Relaxed structures: P42/mnm Ti2N(110) on Fm-3m Au(111)

3 cells of Ti2N(110) on 8 of Au(111), with [001] along [10-1]; the film is strained by −3.8% and −3.8% in the plane and +2.3% along its normal. The learned potential PET-MAD placed the film on the substrate, for up to three pairs of terminations. DFT then relaxed up to 6 Å on each side of the interface, with the rest of the substrate held and the rest of the film rigid, and the same atoms of each slab alone.

The interface (40 Au, 24 N and 48 Ti atoms), relaxed in r2SCAN+rVV10:
112
Lattice="2.9074 0 0 0 20.1427 0 0 0 38.4" pbc="T T F"
Au 0.002 1.676 7.037
Au 1.455 4.194 7.037
Au 0.002 6.712 7.037
Au 1.455 9.229 7.037
Au 0.002 11.747 7.037
Au 1.455 14.265 7.037
Au 0.002 16.783 7.037
Au 1.455 19.301 7.037
Au 1.454 2.514 9.465
Au 0 5.032 9.465
Au 1.454 7.55 9.465
Au 0 10.067 9.465
Au 1.454 12.585 9.465
Au 0 15.103 9.465
Au 1.454 17.621 9.465
Au 0 20.139 9.465
Au 1.454 0.839 11.836
Au 0 3.357 11.836
Au 1.454 5.875 11.836
Au 0 8.393 11.836
Au 1.454 10.911 11.836
Au 0 13.428 11.836
Au 1.454 15.946 11.836
Au 0 18.464 11.836
Au 1.454 8.972 14.018
Au 0.001 11.872 14.109
Au 0.001 15.148 14.064
Au 0.001 1.832 14.155
Au 1.455 19.433 14.205
Au 0.001 6.123 14.291
Au 1.455 3.899 15.499
Au 1.455 17.033 15.579
Au 1.455 13.57 15.854
Au 0.001 9.971 16.136
Au 1.455 7.592 16.496
Au 0.002 19.136 16.84
Au 0.002 1.748 16.951
Au 0.002 5.417 17.515
Au 0.002 15.417 17.495
Au 0.002 12.091 17.747
Ti 1.456 3.381 18.507
Ti 1.456 9.88 18.531
Ti 1.456 17.482 18.506
Ti 1.456 0.326 19.017
Ti 1.456 7.105 19.175
Ti 1.456 13.832 19.155
N 0.002 0.334 20.483
Ti 0.002 5.014 20.498
Ti 0.002 15.795 20.538
Ti 0.002 2.303 20.648
N 1.456 3.668 20.557
N 0.002 7.016 20.567
N 1.456 10.38 20.564
Ti 0.002 11.738 20.55
N 0.002 13.774 20.569
N 1.456 17.148 20.563
Ti 0.002 9.011 20.727
Ti 0.002 18.511 20.651
Ti 1.456 0.34 22.022
Ti 1.456 6.962 22.043
Ti 1.456 13.765 22.018
Ti 1.456 3.714 22.657
Ti 1.456 10.449 22.672
Ti 1.456 17.105 22.663
N 1.456 0.337 24.123
Ti 0.002 1.701 24.123
N 0.002 3.694 24.123
Ti 0.002 5.687 24.122
N 1.456 7.051 24.123
Ti 0.002 8.415 24.123
N 0.002 10.408 24.123
Ti 0.002 12.401 24.122
N 1.456 13.765 24.123
Ti 0.002 15.13 24.123
N 0.002 17.122 24.123
Ti 0.002 19.116 24.122
Ti 1.456 3.695 25.593
Ti 1.456 10.409 25.593
Ti 1.456 17.123 25.593
Ti 1.456 0.337 26.22
Ti 1.456 7.051 26.22
Ti 1.456 13.765 26.22
N 0.002 0.332 27.678
Ti 0.002 2.319 27.651
N 1.455 3.691 27.664
Ti 0.002 5.062 27.651
N 0.002 7.046 27.678
Ti 0.002 9.033 27.651
N 1.455 10.405 27.664
Ti 0.002 11.776 27.651
N 0.002 13.761 27.678
Ti 0.002 15.748 27.651
N 1.455 17.12 27.664
Ti 0.002 18.49 27.651
Ti 1.456 0.333 29.159
Ti 1.456 7.047 29.159
Ti 1.456 13.762 29.159
Ti 1.455 3.692 29.744
Ti 1.455 10.406 29.744
Ti 1.455 17.12 29.744
Ti 0.001 1.716 31.125
N 2.906 3.687 31.102
Ti 0.002 5.661 31.123
Ti 0.001 8.431 31.125
N 2.906 10.402 31.102
Ti 0.002 12.375 31.123
Ti 0.001 15.145 31.125
N 2.906 17.116 31.102
Ti 0.002 19.09 31.123
N 1.454 0.332 31.369
N 1.454 7.046 31.369
N 1.454 13.76 31.369

The strained slab of P42/mnm Ti2N(110) alone (24 N and 48 Ti atoms), relaxed in r2SCAN+rVV10:
72
Lattice="2.9074 0 0 0 20.1427 0 0 0 25.92" pbc="T T F"
Ti 1.457 3.723 6.591
Ti 1.457 10.437 6.591
Ti 1.457 17.152 6.591
Ti 1.457 0.359 7.092
Ti 1.457 7.074 7.092
Ti 1.457 13.788 7.092
N 0.003 0.362 8.466
Ti 0.003 2.353 8.542
Ti 0.003 5.085 8.547
N 0.003 7.076 8.466
Ti 0.003 9.067 8.542
Ti 0.003 11.799 8.547
N 0.003 13.79 8.466
Ti 0.003 15.782 8.542
Ti 0.003 18.514 8.547
N 1.457 3.719 8.61
N 1.457 10.433 8.61
N 1.457 17.147 8.61
Ti 1.457 0.363 9.984
Ti 1.457 7.077 9.984
Ti 1.457 13.791 9.984
Ti 1.457 3.717 10.653
Ti 1.457 10.432 10.653
Ti 1.457 17.146 10.653
N 1.457 0.361 12.094
Ti 0.003 1.725 12.094
N 0.003 3.718 12.094
Ti 0.003 5.711 12.094
N 1.457 7.075 12.094
Ti 0.003 8.44 12.094
N 0.003 10.432 12.094
Ti 0.003 12.425 12.094
N 1.457 13.789 12.094
Ti 0.003 15.154 12.094
N 0.003 17.146 12.094
Ti 0.003 19.14 12.094
Ti 1.457 3.719 13.565
Ti 1.457 10.433 13.565
Ti 1.457 17.147 13.565
Ti 1.457 0.361 14.191
Ti 1.457 7.075 14.191
Ti 1.457 13.789 14.191
N 0.003 0.356 15.649
Ti 0.003 2.343 15.622
N 1.456 3.715 15.635
Ti 0.003 5.086 15.622
N 0.003 7.07 15.649
Ti 0.003 9.057 15.622
N 1.456 10.43 15.635
Ti 0.003 11.8 15.622
N 0.003 13.785 15.649
Ti 0.003 15.772 15.622
N 1.456 17.144 15.635
Ti 0.003 18.514 15.622
Ti 1.457 0.357 17.13
Ti 1.457 7.071 17.13
Ti 1.457 13.786 17.13
Ti 1.456 3.716 17.715
Ti 1.456 10.43 17.715
Ti 1.456 17.144 17.715
Ti 0.002 1.74 19.096
N 0 3.711 19.073
Ti 0.003 5.685 19.094
Ti 0.002 8.455 19.096
N 0 10.426 19.073
Ti 0.003 12.399 19.094
Ti 0.002 15.169 19.096
N 0 17.14 19.073
Ti 0.003 19.114 19.094
N 1.455 0.356 19.34
N 1.455 7.07 19.34
N 1.455 13.784 19.34

The interface (40 Au, 24 N and 48 Ti atoms), relaxed in r2SCAN+rVV10:
112
Lattice="2.9074 0 0 0 20.1427 0 0 0 38.4" pbc="T T F"
Au 0.002 1.676 6.763
Au 1.455 4.194 6.763
Au 0.002 6.712 6.763
Au 1.455 9.229 6.763
Au 0.002 11.747 6.763
Au 1.455 14.265 6.763
Au 0.002 16.783 6.763
Au 1.455 19.301 6.763
Au 1.454 2.514 9.191
Au 0 5.032 9.191
Au 1.454 7.55 9.191
Au 0 10.067 9.191
Au 1.454 12.585 9.191
Au 0 15.103 9.191
Au 1.454 17.621 9.191
Au 0 20.139 9.191
Au 1.454 0.839 11.562
Au 0 3.357 11.562
Au 1.454 5.875 11.562
Au 0 8.393 11.562
Au 1.454 10.911 11.562
Au 0 13.428 11.562
Au 1.454 15.946 11.562
Au 0 18.464 11.562
Au 2.904 1.526 13.823
Au 1.454 4.382 13.819
Au 2.903 16.773 13.836
Au 1.455 14.034 13.868
Au 2.906 11.596 13.971
Au 1.452 9.153 14.079
Au 2.906 6.745 14.245
Au 1.449 19.239 14.223
Au 1.447 2.694 15.86
Au 1.446 15.665 16.001
Au 1.449 11.04 16.378
Au 2.9 18.134 16.585
Au 1.447 7.546 16.702
Au 2.9 4.984 16.806
Au 1.446 0.337 17.139
Au 2.9 13.489 17.179
Ti 2.9 9.387 18.053
Ti 2.9 2.543 18.177
Ti 2.899 16.03 18.252
Ti 1.446 11.608 19.087
Ti 1.446 18.346 19.163
Ti 1.446 4.891 19.286
N 1.446 2.855 19.539
N 1.446 9.614 19.485
N 2.9 6.226 19.613
N 1.446 16.294 19.578
Ti 1.446 7.553 19.771
N 2.899 12.761 19.801
Ti 1.446 14.195 19.846
N 2.899 19.562 19.755
Ti 1.446 0.788 19.928
Ti 2.9 2.939 21.017
Ti 2.9 9.662 20.986
Ti 2.899 16.375 21.035
Ti 2.899 5.964 21.716
Ti 2.899 12.612 21.782
Ti 2.899 19.327 21.787
Ti 1.446 1.329 23.035
Ti 1.446 8.044 23.026
Ti 1.446 14.748 23.039
N 2.899 2.679 23.137
N 2.899 9.382 23.13
N 2.899 16.089 23.145
N 1.446 6.041 23.168
N 1.446 12.737 23.213
N 1.446 19.455 23.213
Ti 1.446 4.051 23.272
Ti 1.446 10.739 23.295
Ti 1.446 17.458 23.317
Ti 2.899 6.038 24.643
Ti 2.899 12.752 24.643
Ti 2.899 19.466 24.643
Ti 2.899 2.68 25.269
Ti 2.899 9.394 25.269
Ti 2.899 16.108 25.269
Ti 1.445 0.685 26.712
N 1.446 2.675 26.721
Ti 1.445 4.668 26.717
N 2.899 6.035 26.722
Ti 1.445 7.4 26.712
N 1.446 9.389 26.721
Ti 1.445 11.383 26.717
N 2.899 12.749 26.722
Ti 1.445 14.114 26.712
N 1.446 16.104 26.721
Ti 1.445 18.097 26.717
N 2.899 19.463 26.722
Ti 2.899 2.676 28.179
Ti 2.899 9.391 28.179
Ti 2.899 16.105 28.179
Ti 2.899 6.036 28.815
Ti 2.899 12.75 28.815
Ti 2.899 19.465 28.815
Ti 1.446 1.325 30.244
Ti 1.446 4.026 30.229
Ti 1.446 8.04 30.244
Ti 1.446 10.74 30.229
Ti 1.446 14.754 30.244
Ti 1.446 17.454 30.229
N 2.9 2.674 30.337
N 1.445 6.034 30.264
N 2.9 9.389 30.337
N 1.445 12.748 30.264
N 2.9 16.103 30.337
N 1.445 19.462 30.264
Ti 2.899 6.024 31.645
Ti 2.899 12.738 31.645
Ti 2.899 19.452 31.645

The strained slab of P42/mnm Ti2N(110) alone (24 N and 48 Ti atoms), relaxed in r2SCAN+rVV10:
72
Lattice="2.9074 0 0 0 20.1427 0 0 0 26.88" pbc="T T F"
Ti 2.896 2.598 6.776
Ti 2.896 9.313 6.776
Ti 2.896 16.026 6.776
N 2.896 5.975 8.025
N 2.896 12.69 8.026
N 2.896 19.404 8.025
Ti 1.442 0.598 8.124
N 1.442 2.619 8.148
Ti 1.442 4.633 8.063
Ti 1.442 7.312 8.122
N 1.442 9.333 8.147
Ti 1.442 11.348 8.063
Ti 1.442 14.027 8.123
N 1.442 16.048 8.147
Ti 1.442 18.062 8.061
Ti 2.896 2.627 9.568
Ti 2.896 9.341 9.568
Ti 2.896 16.056 9.568
Ti 2.896 5.944 10.207
Ti 2.896 12.658 10.207
Ti 2.896 19.372 10.207
Ti 1.442 1.234 11.657
N 2.896 2.598 11.658
Ti 1.442 3.967 11.687
N 1.442 5.956 11.658
Ti 1.442 7.948 11.658
N 2.896 9.312 11.658
Ti 1.442 10.681 11.687
N 1.442 12.67 11.658
Ti 1.442 14.663 11.657
N 2.896 16.027 11.657
Ti 1.442 17.395 11.688
N 1.442 19.384 11.658
Ti 2.896 5.958 13.129
Ti 2.896 12.672 13.129
Ti 2.896 19.386 13.129
Ti 2.896 2.6 13.755
Ti 2.896 9.314 13.755
Ti 2.896 16.028 13.755
Ti 1.442 0.605 15.198
N 1.442 2.595 15.207
Ti 1.442 4.588 15.203
N 2.895 5.955 15.209
Ti 1.442 7.319 15.198
N 1.442 9.309 15.207
Ti 1.442 11.302 15.203
N 2.895 12.669 15.209
Ti 1.442 14.034 15.198
N 1.442 16.023 15.207
Ti 1.442 18.017 15.203
N 2.895 19.383 15.209
Ti 2.895 2.596 16.665
Ti 2.895 9.31 16.665
Ti 2.895 16.025 16.665
Ti 2.895 5.956 17.302
Ti 2.895 12.67 17.302
Ti 2.895 19.384 17.302
Ti 1.442 1.245 18.731
Ti 1.443 3.945 18.715
Ti 1.442 7.96 18.731
Ti 1.443 10.66 18.715
Ti 1.442 14.674 18.731
Ti 1.443 17.374 18.715
N 2.896 2.594 18.823
N 1.441 5.954 18.75
N 2.896 9.308 18.823
N 1.441 12.668 18.75
N 2.896 16.023 18.823
N 1.441 19.382 18.75
Ti 2.895 5.944 20.131
Ti 2.895 12.658 20.131
Ti 2.895 19.372 20.131
